Relaxed crystal structures

Ti2VO4 (C2/m), relaxed in r2SCAN+U:
{"group": "C2/m", "cell": {"a": 10.532, "b": 6.096, "c": 6.254, "beta": 126.19}, "sites": [["Ti", "2a", 0, 0, 0], ["Ti", "2c", 0, 0, 0.5], ["Ti", "4e", 0.25, 0.25, 0], ["V", "4i", 0.3708, 0, 0.6148], ["O", "4i", 0.2379, 0, 0.756], ["O", "4i", 0.2463, 0, 0.2099], ["O", "8j", 0.0036, 0.2245, 0.7597]]}
